Relaxed structures from a DFT study of Ga on Al's site at the inversion domain boundary of the type IDB* on (10-10) in AlN (P63mc)

They can include metastable forms and reference structures, such as a clean host or a free molecule. Learned potentials proposed many of the starting structures, and made any amorphous part.

A guest at one site (Al167GaN168), relaxed in r2SCAN:
336
Lattice="9.3213 0 0 0 9.9579 0 0 0 37.7299" pbc="T T T"
N 0 3.042 0.862
N 3.107 3.042 0.862
N 6.214 3.042 0.859
Al 0 4.942 0.863
Al 3.107 4.942 0.863
Al 6.214 4.942 0.862
N 0 8.021 0.863
N 3.107 8.021 0.863
N 6.214 8.021 0.862
Al 0 9.921 0.864
Al 3.107 9.921 0.864
Al 6.214 9.921 0.863
N 1.553 0.553 1.761
N 4.66 0.552 1.76
N 7.767 0.552 1.76
Al 1.553 2.453 1.758
Al 4.662 2.452 1.755
Al 7.766 2.452 1.755
N 1.553 5.531 1.759
N 4.661 5.532 1.758
N 7.767 5.532 1.758
Al 1.553 7.431 1.759
Al 4.661 7.432 1.758
Al 7.767 7.432 1.758
N 4.663 3.042 3.547
N 7.765 3.042 3.547
N 1.553 3.042 3.554
Al 1.553 4.944 3.555
Al 4.661 4.944 3.553
Al 7.767 4.944 3.553
N 1.553 8.023 3.553
N 4.662 8.022 3.553
N 7.766 8.022 3.553
Al 1.553 9.923 3.557
Al 4.661 9.923 3.556
Al 7.767 9.923 3.556
Al 3.112 2.449 4.436
Al 9.316 2.449 4.436
Al 6.214 2.451 4.444
N 3.108 5.534 4.446
N 9.32 5.535 4.446
Al 3.108 7.429 4.442
Al 6.214 7.429 4.446
Al 9.32 7.429 4.442
N 0 0.552 4.455
N 3.107 0.552 4.455
N 6.214 0.553 4.452
N 6.214 5.531 4.451
N 6.214 3.048 6.242
N 3.147 3.067 6.218
N 9.281 3.067 6.218
Al 3.112 4.952 6.248
Al 9.316 4.952 6.248
N 3.111 8.02 6.24
N 6.214 8.029 6.242
N 9.317 8.02 6.24
Al 6.214 4.939 6.252
Al 3.111 9.907 6.254
Al 6.214 9.918 6.253
Al 9.317 9.907 6.254
N 1.553 0.483 7.134
N 4.66 0.541 7.12
N 7.768 0.541 7.12
Ga 1.553 2.475 7.106
Al 4.668 2.461 7.115
Al 7.76 2.461 7.115
N 1.553 5.523 7.115
N 4.664 5.525 7.119
N 7.764 5.525 7.119
Al 1.553 7.447 7.113
Al 4.663 7.442 7.114
Al 7.765 7.442 7.114
Al 1.553 0.626 9.009
Al 4.659 0.637 9.002
Al 7.769 0.637 9.002
N 1.553 2.541 9.042
N 4.66 2.559 8.995
N 7.767 2.559 8.995
Al 1.553 5.618 8.997
Al 4.661 5.619 8.999
Al 7.767 5.619 8.999
N 1.553 7.538 8.995
N 4.661 7.539 8.995
N 7.767 7.539 8.995
N 3.111 0.049 9.875
N 9.317 0.049 9.875
N 6.214 0.054 9.87
Al 3.114 3.142 9.869
Al 6.214 3.142 9.86
Al 9.314 3.142 9.869
N -0.001 5.032 9.868
N 3.108 5.032 9.868
N 6.214 5.032 9.869
Al 3.108 8.119 9.861
Al 6.214 8.122 9.86
Al 9.32 8.119 9.861
Al 3.108 0.652 11.669
Al 6.214 0.652 11.667
Al 9.32 0.652 11.669
N 3.11 2.549 11.667
N 6.214 2.55 11.661
N 9.318 2.549 11.667
Al 0 5.631 11.666
Al 3.107 5.631 11.666
Al 6.214 5.631 11.666
N 0 7.527 11.662
N 3.107 7.527 11.662
N 6.214 7.529 11.66
N 1.553 0.06 12.559
N 4.661 0.059 12.56
N 7.766 0.059 12.56
Al 1.553 3.137 12.558
Al 4.662 3.138 12.56
Al 7.766 3.138 12.56
N 1.553 5.038 12.557
N 4.661 5.039 12.558
N 7.767 5.039 12.558
Al 1.553 8.116 12.556
Al 4.661 8.116 12.556
Al 7.767 8.116 12.556
Al 1.553 0.65 14.353
Al 4.661 0.65 14.354
Al 7.767 0.65 14.354
N 1.553 2.549 14.353
N 4.661 2.55 14.354
N 7.767 2.55 14.354
Al 1.553 5.629 14.352
Al 4.66 5.629 14.352
Al 7.767 5.629 14.352
N 1.553 7.528 14.352
N 4.661 7.529 14.352
N 7.767 7.529 14.352
N 0 0.06 15.249
N 3.107 0.06 15.249
N 6.214 0.06 15.25
Al 0 3.139 15.249
Al 3.107 3.139 15.249
N 0 5.039 15.248
N 3.107 5.039 15.248
N 6.214 5.039 15.249
Al 0 8.118 15.248
Al 3.107 8.118 15.248
Al 6.214 8.118 15.248
Al 6.214 3.139 15.25
Al 6.214 0.65 17.043
Al 0 0.65 17.043
Al 3.107 0.65 17.043
N 0 2.55 17.043
N 3.107 2.55 17.043
N 6.214 2.55 17.044
Al 0 5.629 17.042
Al 3.107 5.629 17.042
Al 6.214 5.629 17.042
N 0 7.529 17.042
N 3.107 7.529 17.042
N 6.214 7.529 17.042
N 1.553 0.061 17.939
N 4.66 0.061 17.939
N 7.768 0.061 17.939
Al 1.553 3.14 17.939
Al 4.66 3.14 17.939
Al 7.768 3.14 17.939
N 1.553 5.04 17.939
N 4.66 5.04 17.939
N 7.768 5.04 17.939
Al 1.553 8.119 17.938
Al 4.66 8.119 17.939
Al 7.768 8.119 17.939
Al 1.553 0.65 19.733
Al 4.66 0.65 19.733
Al 7.768 0.65 19.733
N 1.553 2.55 19.733
N 4.66 2.55 19.733
N 7.768 2.55 19.733
Al 1.553 5.629 19.732
Al 4.66 5.629 19.733
Al 7.768 5.629 19.733
N 1.553 7.529 19.732
N 4.66 7.529 19.732
N 7.768 7.529 19.732
N 0 0.061 20.629
N 3.107 0.061 20.629
N 6.214 0.061 20.629
Al 0 3.14 20.628
Al 3.107 3.14 20.628
Al 6.214 3.14 20.628
N 0 5.04 20.629
N 3.107 5.04 20.629
N 6.214 5.04 20.629
Al 0 8.119 20.628
Al 3.107 8.119 20.628
Al 6.214 8.119 20.628
Al 0 0.65 22.424
Al 3.107 0.65 22.424
Al 6.214 0.65 22.424
N 0 2.551 22.423
N 3.107 2.551 22.423
N 6.214 2.551 22.423
Al 0 5.629 22.424
Al 3.107 5.629 22.424
Al 6.214 5.629 22.424
N 0 7.53 22.422
N 3.107 7.53 22.422
N 6.214 7.53 22.422
N 1.553 0.062 23.319
N 4.66 0.062 23.319
N 7.767 0.062 23.319
Al 1.553 3.143 23.313
Al 4.66 3.143 23.313
Al 7.767 3.143 23.313
N 1.553 5.041 23.319
N 4.66 5.041 23.319
N 7.767 5.041 23.319
Al 1.553 8.122 23.313
Al 4.66 8.122 23.313
Al 7.767 8.122 23.313
Al 1.553 0.654 25.119
Al 4.66 0.654 25.119
Al 7.767 0.654 25.119
N 1.553 2.544 25.109
N 4.66 2.544 25.109
N 7.767 2.544 25.109
Al 1.553 5.633 25.119
Al 4.66 5.633 25.119
Al 7.767 5.633 25.119
N 1.553 7.523 25.109
N 4.66 7.523 25.109
N 7.767 7.523 25.109
N 0 0.071 25.983
N 3.107 0.071 25.983
N 6.214 0.071 25.983
Al 0 3.13 25.978
Al 3.107 3.13 25.978
Al 6.214 3.13 25.978
N 0 5.05 25.983
N 3.107 5.05 25.983
N 6.214 5.05 25.983
Al 0 8.109 25.978
Al 3.107 8.109 25.978
Al 6.214 8.109 25.978
N 0 3.031 27.858
N 3.107 3.031 27.858
N 6.214 3.031 27.858
Al 0 4.952 27.863
Al 3.107 4.952 27.863
Al 6.214 4.952 27.863
N 0 8.01 27.858
N 3.107 8.01 27.858
N 6.214 8.01 27.858
Al 0 9.931 27.863
Al 3.107 9.931 27.863
Al 6.214 9.931 27.863
N 1.553 0.558 28.732
N 4.66 0.558 28.732
N 7.767 0.558 28.732
Al 1.553 2.448 28.722
Al 4.66 2.448 28.722
Al 7.767 2.448 28.722
N 1.553 5.537 28.732
N 4.66 5.537 28.732
N 7.767 5.537 28.732
Al 1.553 7.427 28.722
Al 4.66 7.427 28.722
Al 7.767 7.427 28.722
N 1.553 3.041 30.522
N 4.66 3.041 30.522
N 7.767 3.041 30.522
Al 1.553 4.938 30.528
Al 4.66 4.938 30.528
Al 7.767 4.938 30.528
N 1.553 8.02 30.522
N 4.66 8.02 30.522
N 7.767 8.02 30.522
Al 1.553 9.917 30.528
Al 4.66 9.917 30.528
Al 7.767 9.917 30.528
N 0 0.552 31.419
N 3.107 0.552 31.419
N 6.214 0.552 31.419
Al 0 2.453 31.417
Al 3.107 2.453 31.417
Al 6.214 2.453 31.417
N 0 5.531 31.419
N 3.107 5.531 31.419
N 6.214 5.531 31.419
Al 0 7.432 31.417
Al 3.107 7.432 31.417
Al 6.214 7.432 31.417
N 0 3.041 33.212
N 3.107 3.041 33.212
N 6.214 3.041 33.212
Al 0 4.941 33.213
Al 3.107 4.941 33.213
Al 6.214 4.941 33.213
N 0 8.02 33.212
N 3.107 8.02 33.212
N 6.214 8.02 33.212
Al 0 9.92 33.213
Al 3.107 9.92 33.213
Al 6.214 9.92 33.213
N 1.553 0.552 34.109
N 4.66 0.552 34.109
N 7.768 0.552 34.109
Al 1.553 2.452 34.108
Al 4.66 2.452 34.108
Al 7.768 2.452 34.108
N 1.553 5.531 34.109
N 4.66 5.531 34.108
N 7.768 5.531 34.108
Al 1.553 7.431 34.109
Al 4.66 7.431 34.108
Al 7.768 7.431 34.108
N 1.553 3.042 35.902
N 4.66 3.042 35.901
N 7.768 3.042 35.901
Al 1.553 4.942 35.902
Al 4.66 4.942 35.902
Al 7.768 4.942 35.902
N 1.553 8.021 35.902
N 4.66 8.021 35.902
N 7.768 8.021 35.902
Al 1.553 9.92 35.903
Al 4.66 9.92 35.903
Al 7.768 9.92 35.903
N 0 0.552 36.8
N 3.107 0.552 36.8
N 6.214 0.552 36.799
Al 0 2.452 36.798
Al 3.107 2.452 36.798
Al 6.214 2.452 36.797
N 0 5.531 36.799
N 3.107 5.531 36.799
N 6.214 5.532 36.798
Al 0 7.431 36.799
Al 3.107 7.431 36.799
Al 6.214 7.431 36.798

A guest at one site (Al167GaN168), relaxed in r2SCAN:
336
Lattice="9.3213 0 0 0 9.9579 0 0 0 37.7299" pbc="T T T"
N 0 3.039 0.863
N 3.107 3.039 0.862
N 6.213 3.039 0.862
Al 0 4.939 0.863
Al 3.107 4.939 0.863
Al 6.213 4.939 0.863
N 0 8.018 0.862
N 3.107 8.018 0.862
N 6.213 8.018 0.862
Al 0 9.918 0.861
Al 3.108 9.918 0.859
Al 6.212 9.918 0.859
N 1.556 0.549 1.753
N 4.66 0.549 1.759
N 7.765 0.549 1.753
Al 1.554 2.449 1.758
Al 4.66 2.449 1.759
Al 7.766 2.449 1.758
N 1.554 5.529 1.759
N 4.66 5.528 1.76
N 7.767 5.529 1.759
Al 1.554 7.428 1.757
Al 4.66 7.428 1.759
Al 7.767 7.428 1.757
Al 1.558 9.918 3.546
Al 7.763 9.918 3.546
N 1.557 3.041 3.551
N 4.66 3.038 3.554
N 7.764 3.041 3.551
Al 1.556 4.939 3.554
Al 4.66 4.939 3.556
Al 7.765 4.939 3.554
N 1.553 8.016 3.553
N 4.66 8.018 3.554
N 7.768 8.016 3.553
Al 4.66 9.919 3.554
N 0 0.566 4.405
Al 3.107 2.446 4.446
Al 6.214 2.446 4.446
Al 0 2.456 4.441
N 0 5.518 4.448
Al 0 7.413 4.438
Al 3.107 7.425 4.445
Al 6.214 7.425 4.445
N 3.107 0.547 4.451
N 6.214 0.547 4.451
N 3.107 5.528 4.452
N 6.213 5.528 4.452
N 0 3.043 6.243
N 3.11 3.048 6.242
N 6.211 3.048 6.242
N 0 7.967 6.242
N 3.106 8.023 6.242
N 6.215 8.023 6.242
Al 0 4.934 6.254
Al 3.11 4.935 6.253
Al 6.211 4.935 6.253
Ga 0 9.909 6.251
Al 3.114 9.913 6.252
Al 6.207 9.913 6.252
N 4.66 0.539 7.12
N 1.59 0.556 7.138
N 7.731 0.556 7.138
Al 1.557 2.47 7.117
Al 4.66 2.459 7.113
Al 7.763 2.47 7.117
N 1.556 5.507 7.123
N 4.66 5.521 7.12
N 7.764 5.507 7.123
Al 1.56 7.425 7.115
Al 4.66 7.44 7.113
Al 7.761 7.425 7.115
Al 1.557 0.647 9.011
Al 4.66 0.639 9.001
Al 7.764 0.647 9.011
N 1.553 2.568 9
N 4.66 2.56 8.994
N 7.767 2.568 9
Al 1.554 5.614 9.004
Al 4.66 5.621 9.001
Al 7.766 5.614 9.004
N 1.554 7.537 8.994
N 4.66 7.542 8.994
N 7.766 7.536 8.994
N 0 0.056 9.869
N 3.109 0.056 9.875
N 6.212 0.056 9.875
Al 0 3.147 9.864
Al 3.109 3.145 9.862
Al 6.212 3.145 9.862
N 0 5.036 9.873
N 3.109 5.035 9.872
N 6.212 5.035 9.872
Al 0 8.122 9.856
Al 3.106 8.123 9.86
Al 6.214 8.123 9.86
Al 0 0.655 11.668
Al 3.108 0.655 11.67
Al 6.212 0.655 11.67
N 0 2.552 11.663
N 3.107 2.553 11.663
N 6.213 2.553 11.663
Al 0 5.636 11.668
Al 3.107 5.635 11.668
Al 6.213 5.635 11.668
N 0 7.533 11.659
N 3.107 7.532 11.661
N 6.214 7.532 11.661
N 1.553 0.063 12.559
N 4.66 0.062 12.561
N 7.767 0.063 12.559
Al 1.553 3.141 12.557
Al 4.66 3.141 12.558
Al 7.767 3.141 12.557
N 1.553 5.042 12.558
N 4.66 5.042 12.56
N 7.767 5.042 12.558
Al 1.553 8.12 12.556
Al 4.66 8.119 12.557
Al 7.767 8.12 12.556
Al 1.553 0.653 14.353
Al 4.66 0.653 14.355
Al 7.767 0.653 14.353
N 1.553 2.553 14.352
N 4.66 2.552 14.353
N 7.767 2.553 14.352
Al 1.553 5.632 14.353
Al 4.66 5.632 14.353
Al 7.767 5.632 14.353
N 1.553 7.531 14.351
N 4.66 7.531 14.352
N 7.767 7.531 14.351
N 0 0.063 15.249
N 3.106 0.063 15.249
N 6.214 0.063 15.249
Al 0 3.142 15.248
Al 3.107 3.142 15.249
Al 6.214 3.142 15.249
N 0 5.042 15.248
N 3.107 5.042 15.249
N 6.214 5.042 15.249
Al 0 8.121 15.248
Al 3.107 8.121 15.248
Al 6.214 8.121 15.248
Al 0 0.652 17.042
Al 3.107 0.652 17.043
Al 6.214 0.652 17.043
N 0 2.552 17.042
N 3.107 2.552 17.042
N 6.214 2.552 17.042
Al 0 5.631 17.042
Al 3.107 5.631 17.042
Al 6.214 5.631 17.042
N 0 7.531 17.042
N 3.107 7.531 17.042
N 6.214 7.531 17.042
N 1.553 0.063 17.939
N 4.66 0.063 17.939
N 7.767 0.063 17.939
Al 1.553 3.142 17.939
Al 4.66 3.142 17.939
Al 7.767 3.142 17.939
N 1.553 5.042 17.939
N 4.66 5.042 17.939
N 7.767 5.042 17.939
Al 1.553 8.121 17.938
Al 4.66 8.121 17.938
Al 7.767 8.121 17.938
Al 1.553 0.652 19.733
Al 4.66 0.652 19.733
Al 7.767 0.652 19.733
N 1.553 2.552 19.732
N 4.66 2.552 19.732
N 7.767 2.552 19.732
Al 1.553 5.631 19.732
Al 4.66 5.631 19.732
Al 7.767 5.631 19.732
N 1.553 7.531 19.732
N 4.66 7.531 19.732
N 7.767 7.531 19.732
N 0 0.062 20.629
N 3.107 0.062 20.629
N 6.214 0.062 20.629
Al 0 3.142 20.628
Al 3.107 3.142 20.628
Al 6.214 3.142 20.628
N 0 5.041 20.629
N 3.107 5.041 20.628
N 6.214 5.041 20.628
Al 0 8.121 20.628
Al 3.107 8.121 20.628
Al 6.214 8.121 20.628
Al 0 0.65 22.424
Al 3.107 0.65 22.424
Al 6.214 0.65 22.424
N 0 2.552 22.422
N 3.107 2.552 22.422
N 6.214 2.552 22.422
Al 0 5.629 22.424
Al 3.107 5.629 22.424
Al 6.214 5.629 22.424
N 0 7.531 22.422
N 3.107 7.531 22.422
N 6.214 7.531 22.422
N 1.553 0.062 23.319
N 4.66 0.062 23.318
N 7.767 0.062 23.319
Al 1.553 3.144 23.313
Al 4.66 3.144 23.313
Al 7.767 3.144 23.313
N 1.553 5.041 23.319
N 4.66 5.041 23.318
N 7.767 5.041 23.319
Al 1.553 8.123 23.313
Al 4.66 8.123 23.313
Al 7.767 8.123 23.313
Al 1.553 0.654 25.119
Al 4.66 0.654 25.119
Al 7.767 0.654 25.119
N 1.553 2.544 25.109
N 4.66 2.544 25.109
N 7.767 2.544 25.109
Al 1.553 5.633 25.119
Al 4.66 5.633 25.119
Al 7.767 5.633 25.119
N 1.553 7.523 25.109
N 4.66 7.523 25.109
N 7.767 7.523 25.109
N 0 0.071 25.983
N 3.107 0.071 25.983
N 6.214 0.071 25.983
Al 0 3.13 25.977
Al 3.107 3.13 25.977
Al 6.214 3.13 25.977
N 0 5.05 25.983
N 3.107 5.05 25.983
N 6.214 5.05 25.983
Al 0 8.109 25.977
Al 3.107 8.109 25.977
Al 6.214 8.109 25.977
N 0 3.031 27.857
N 3.107 3.031 27.857
N 6.214 3.031 27.857
Al 0 4.951 27.863
Al 3.107 4.951 27.863
Al 6.214 4.951 27.863
N 0 8.01 27.857
N 3.107 8.01 27.857
N 6.214 8.01 27.857
Al 0 9.93 27.863
Al 3.107 9.93 27.863
Al 6.214 9.93 27.863
N 1.553 0.558 28.731
N 4.66 0.558 28.731
N 7.767 0.558 28.731
Al 1.553 2.448 28.721
Al 4.66 2.448 28.721
Al 7.767 2.448 28.721
N 1.553 5.537 28.731
N 4.66 5.537 28.731
N 7.767 5.537 28.731
Al 1.553 7.427 28.721
Al 4.66 7.427 28.721
Al 7.767 7.427 28.721
N 1.553 3.04 30.522
N 4.66 3.04 30.522
N 7.767 3.04 30.522
Al 1.553 4.937 30.527
Al 4.66 4.937 30.527
Al 7.767 4.937 30.527
N 1.553 8.018 30.522
N 4.66 8.018 30.522
N 7.767 8.018 30.522
Al 1.553 9.916 30.527
Al 4.66 9.916 30.527
Al 7.767 9.916 30.527
N 0 0.55 31.418
N 3.107 0.55 31.418
N 6.214 0.55 31.418
Al 0 2.451 31.417
Al 3.107 2.451 31.416
Al 6.214 2.451 31.416
N 0 5.529 31.418
N 3.107 5.529 31.418
N 6.214 5.529 31.418
Al 0 7.43 31.417
Al 3.107 7.43 31.416
Al 6.214 7.43 31.416
N 0 3.039 33.212
N 3.107 3.039 33.212
N 6.214 3.039 33.212
Al 0 4.939 33.213
Al 3.107 4.939 33.213
Al 6.214 4.939 33.213
N 0 8.018 33.212
N 3.107 8.018 33.212
N 6.214 8.018 33.212
Al 0 9.918 33.212
Al 3.107 9.918 33.212
Al 6.214 9.918 33.212
N 1.553 0.55 34.108
N 7.767 0.55 34.108
N 4.66 0.55 34.107
Al 1.553 2.45 34.108
Al 4.66 2.45 34.107
Al 7.767 2.45 34.108
N 1.553 5.529 34.109
N 4.66 5.529 34.108
N 7.767 5.529 34.109
Al 1.553 7.429 34.108
Al 4.66 7.429 34.108
Al 7.767 7.429 34.108
N 1.553 3.039 35.902
N 4.66 3.039 35.901
N 7.767 3.039 35.902
Al 1.553 4.939 35.902
Al 4.66 4.939 35.902
Al 7.767 4.939 35.902
N 1.553 8.018 35.902
N 4.66 8.018 35.901
N 7.767 8.018 35.902
Al 1.553 9.918 35.901
Al 4.66 9.918 35.9
Al 7.767 9.918 35.901
N 0 0.55 36.797
N 3.108 0.55 36.796
N 6.213 0.55 36.796
Al 0 2.45 36.798
Al 3.107 2.45 36.798
Al 6.214 2.45 36.798
N 0 5.529 36.799
N 3.107 5.529 36.799
N 6.214 5.529 36.799
Al 0 7.428 36.798
Al 3.107 7.428 36.798
Al 6.214 7.428 36.798

A guest at one site (Al167GaN168), relaxed in r2SCAN:
336
Lattice="9.3213 0 0 0 9.9579 0 0 0 37.7299" pbc="T T T"
N -0.001 3.04 0.863
N 3.109 3.041 0.857
N 6.211 3.041 0.857
Al -0.001 4.941 0.863
Al 3.107 4.941 0.862
Al 6.213 4.941 0.862
N -0.001 8.021 0.863
N 3.107 8.021 0.862
N 6.212 8.021 0.862
Al -0.001 9.92 0.865
Al 3.107 9.92 0.863
Al 6.212 9.92 0.863
N 1.553 0.55 1.762
N 4.66 0.552 1.761
N 7.766 0.55 1.762
Al 1.557 2.45 1.751
Al 4.66 2.452 1.758
Al 7.763 2.45 1.751
N 1.553 5.532 1.757
N 4.66 5.53 1.761
N 7.766 5.532 1.757
Al 1.553 7.429 1.757
Al 4.66 7.43 1.76
Al 7.766 7.429 1.757
N 1.59 3.058 3.533
N 7.729 3.058 3.533
N 4.66 3.041 3.554
Al 4.66 4.942 3.557
Al 1.556 4.952 3.555
Al 7.763 4.952 3.555
N 1.556 8.011 3.553
N 4.66 8.021 3.555
N 7.763 8.011 3.553
Al 1.559 9.908 3.553
Al 4.66 9.921 3.557
Al 7.76 9.908 3.553
Ga -0.001 2.44 4.447
Al 3.113 2.447 4.448
Al 6.207 2.447 4.448
Al -0.001 7.427 4.448
Al 3.109 7.427 4.449
Al 6.211 7.427 4.449
N -0.001 0.492 4.454
N 3.106 0.55 4.453
N 6.214 0.55 4.453
N -0.001 5.529 4.453
N 3.109 5.533 4.455
N 6.21 5.533 4.455
N 3.106 3.047 6.245
N 6.214 3.047 6.245
N -0.001 8.018 6.249
N 3.107 8.028 6.245
N 6.213 8.028 6.245
N -0.001 3.065 6.291
Al -0.001 4.948 6.259
Al 3.106 4.938 6.255
Al 6.213 4.938 6.255
Al -0.001 9.905 6.264
Al 3.106 9.917 6.255
Al 6.214 9.917 6.255
N 1.552 0.541 7.121
N 4.66 0.543 7.12
N 7.767 0.541 7.121
Al 1.558 2.462 7.123
Al 4.66 2.463 7.115
Al 7.762 2.462 7.123
N 1.556 5.524 7.121
N 4.66 5.52 7.12
N 7.763 5.524 7.121
Al 1.555 7.44 7.116
Al 4.66 7.441 7.114
Al 7.764 7.44 7.116
Al 1.553 0.638 9.003
Al 4.66 0.64 9.001
Al 7.766 0.638 9.003
N 1.555 2.558 9.001
N 4.66 2.561 8.996
N 7.764 2.558 9.001
Al 1.553 5.619 9.002
Al 4.66 5.618 9.001
Al 7.766 5.619 9.002
N 1.553 7.54 8.997
N 4.66 7.539 8.995
N 7.766 7.54 8.997
N -0.001 0.054 9.871
N 3.107 0.054 9.871
N 6.212 0.054 9.871
Al -0.001 3.143 9.86
Al 3.107 3.143 9.863
Al 6.212 3.143 9.863
N -0.001 5.033 9.869
N 3.107 5.033 9.871
N 6.213 5.033 9.871
Al -0.001 8.122 9.861
Al 3.107 8.122 9.861
Al 6.213 8.122 9.861
Al -0.001 0.654 11.667
Al 3.107 0.654 11.667
Al 6.213 0.654 11.667
N -0.001 2.551 11.662
N 3.107 2.551 11.663
N 6.213 2.551 11.663
Al -0.001 5.632 11.666
Al 3.106 5.633 11.667
Al 6.213 5.633 11.667
N -0.001 7.53 11.661
N 3.106 7.53 11.661
N 6.213 7.53 11.661
N 1.553 0.061 12.558
N 4.66 0.061 12.558
N 7.767 0.061 12.558
Al 1.553 3.139 12.556
Al 4.66 3.139 12.558
Al 7.767 3.139 12.556
N 1.553 5.04 12.557
N 4.66 5.041 12.558
N 7.767 5.04 12.557
Al 1.553 8.118 12.556
Al 4.66 8.118 12.556
Al 7.767 8.118 12.556
Al 1.553 0.651 14.352
Al 4.66 0.651 14.352
Al 7.767 0.651 14.352
N 1.553 2.551 14.352
N 4.66 2.551 14.352
N 7.767 2.551 14.352
Al 1.553 5.63 14.352
Al 4.66 5.631 14.352
Al 7.767 5.63 14.352
N 1.553 7.53 14.351
N 4.66 7.53 14.352
N 7.767 7.53 14.351
N -0.001 0.062 15.248
N 3.106 0.062 15.248
N 6.213 0.062 15.248
Al -0.001 3.141 15.248
Al 3.106 3.141 15.248
Al 6.213 3.141 15.248
N -0.001 5.041 15.248
N 3.106 5.041 15.248
N 6.213 5.041 15.248
Al -0.001 8.119 15.247
Al 3.106 8.119 15.248
Al 6.213 8.119 15.248
Al -0.001 0.651 17.041
Al 3.106 0.651 17.042
Al 6.213 0.651 17.042
N -0.001 2.551 17.041
N 3.106 2.551 17.042
N 6.213 2.551 17.042
Al -0.001 5.63 17.041
Al 3.106 5.63 17.042
Al 6.213 5.63 17.042
N -0.001 7.53 17.041
N 3.106 7.53 17.041
N 6.213 7.53 17.041
N 1.553 0.062 17.938
N 4.66 0.062 17.938
N 7.767 0.062 17.938
Al 1.553 3.141 17.938
Al 4.66 3.141 17.938
Al 7.767 3.141 17.938
N 1.553 5.041 17.938
N 4.66 5.041 17.938
N 7.767 5.041 17.938
Al 1.553 8.12 17.938
Al 4.66 8.12 17.938
Al 7.767 8.12 17.938
Al 1.553 0.651 19.732
Al 4.66 0.651 19.732
Al 7.767 0.651 19.732
N 1.553 2.551 19.732
N 4.66 2.551 19.732
N 7.767 2.551 19.732
Al 1.553 5.63 19.732
Al 4.66 5.63 19.732
Al 7.767 5.63 19.732
N 1.553 7.53 19.731
N 4.66 7.53 19.731
N 7.767 7.53 19.731
N -0.001 0.062 20.628
N 3.106 0.062 20.628
N 6.213 0.062 20.628
Al -0.001 3.141 20.627
Al 3.106 3.141 20.627
Al 6.213 3.141 20.627
N -0.001 5.041 20.628
N 3.106 5.041 20.628
N 6.213 5.041 20.628
Al -0.001 8.12 20.627
Al 3.106 8.12 20.627
Al 6.213 8.12 20.627
Al -0.001 0.65 22.423
Al 3.106 0.65 22.423
Al 6.213 0.65 22.423
N -0.001 2.551 22.422
N 3.106 2.551 22.422
N 6.213 2.551 22.422
Al -0.001 5.629 22.423
Al 3.106 5.629 22.423
Al 6.213 5.629 22.423
N -0.001 7.53 22.422
N 3.106 7.53 22.421
N 6.213 7.53 22.422
N 1.553 0.062 23.318
N 4.66 0.062 23.318
N 7.767 0.062 23.318
Al 1.553 3.144 23.313
Al 4.66 3.144 23.313
Al 7.767 3.144 23.313
N 1.553 5.041 23.318
N 4.66 5.041 23.318
N 7.767 5.041 23.318
Al 1.553 8.123 23.313
Al 4.66 8.123 23.313
Al 7.767 8.123 23.313
Al 1.553 0.654 25.119
Al 4.66 0.654 25.119
Al 7.767 0.654 25.119
N 1.553 2.544 25.109
N 4.66 2.544 25.109
N 7.767 2.544 25.109
Al 1.553 5.633 25.119
Al 4.66 5.633 25.119
Al 7.767 5.633 25.119
N 1.553 7.523 25.109
N 4.66 7.523 25.109
N 7.767 7.523 25.109
N -0.001 0.071 25.982
N 3.106 0.071 25.983
N 6.213 0.071 25.983
Al -0.001 3.13 25.977
Al 3.106 3.13 25.977
Al 6.213 3.13 25.977
N -0.001 5.05 25.982
N 3.106 5.05 25.982
N 6.213 5.05 25.982
Al -0.001 8.109 25.977
Al 3.106 8.109 25.977
Al 6.213 8.109 25.977
N -0.001 3.031 27.857
N 3.106 3.031 27.857
N 6.213 3.031 27.857
Al -0.001 4.952 27.863
Al 3.106 4.952 27.863
Al 6.213 4.952 27.863
N -0.001 8.01 27.857
N 3.106 8.01 27.857
N 6.213 8.01 27.857
Al -0.001 9.931 27.863
Al 3.106 9.931 27.863
Al 6.213 9.931 27.863
N 1.553 0.558 28.731
N 4.66 0.558 28.731
N 7.767 0.558 28.731
Al 1.553 2.448 28.721
Al 4.66 2.448 28.721
Al 7.767 2.448 28.721
N 1.553 5.537 28.731
N 4.66 5.537 28.731
N 7.767 5.537 28.731
Al 1.553 7.427 28.721
Al 4.66 7.427 28.721
Al 7.767 7.427 28.721
N 1.553 3.041 30.521
N 4.66 3.04 30.521
N 7.767 3.041 30.521
Al 1.553 4.938 30.527
Al 4.66 4.938 30.527
Al 7.767 4.938 30.527
N 1.553 8.019 30.522
N 4.66 8.019 30.522
N 7.767 8.019 30.522
Al 1.553 9.917 30.527
Al 4.66 9.917 30.527
Al 7.767 9.917 30.527
N -0.001 0.551 31.418
N 3.106 0.551 31.418
N 6.213 0.551 31.418
Al -0.001 2.453 31.416
Al 3.106 2.452 31.416
Al 6.213 2.452 31.416
N -0.001 5.53 31.418
N 3.106 5.53 31.418
N 6.213 5.53 31.418
Al -0.001 7.431 31.417
Al 3.106 7.431 31.416
Al 6.213 7.431 31.416
N -0.001 3.041 33.211
N 3.106 3.041 33.211
N 6.214 3.041 33.211
Al -0.001 4.941 33.213
Al 3.106 4.941 33.212
Al 6.213 4.941 33.212
N -0.001 8.02 33.212
N 3.106 8.02 33.212
N 6.213 8.02 33.212
Al -0.001 9.919 33.213
Al 3.106 9.919 33.212
Al 6.213 9.919 33.212
N 1.553 0.551 34.109
N 4.66 0.551 34.108
N 7.767 0.551 34.109
Al 1.553 2.452 34.107
Al 4.66 2.451 34.106
Al 7.767 2.452 34.107
N 1.553 5.53 34.108
N 4.66 5.531 34.108
N 7.767 5.53 34.108
Al 1.553 7.43 34.108
Al 4.66 7.43 34.108
Al 7.767 7.43 34.108
N 1.553 3.041 35.901
N 4.66 3.041 35.899
N 7.767 3.041 35.901
Al 1.553 4.941 35.902
Al 4.66 4.941 35.901
Al 7.767 4.941 35.902
N 1.553 8.02 35.902
N 4.66 8.02 35.901
N 7.767 8.02 35.902
Al 1.553 9.92 35.903
Al 4.66 9.92 35.902
Al 7.767 9.92 35.903
N -0.001 0.552 36.8
N 3.106 0.551 36.799
N 6.213 0.551 36.799
Al -0.001 2.452 36.798
Al 3.107 2.451 36.795
Al 6.212 2.451 36.795
N -0.001 5.53 36.799
N 3.107 5.531 36.798
N 6.213 5.531 36.798
Al -0.001 7.43 36.799
Al 3.107 7.431 36.798
Al 6.213 7.431 36.798
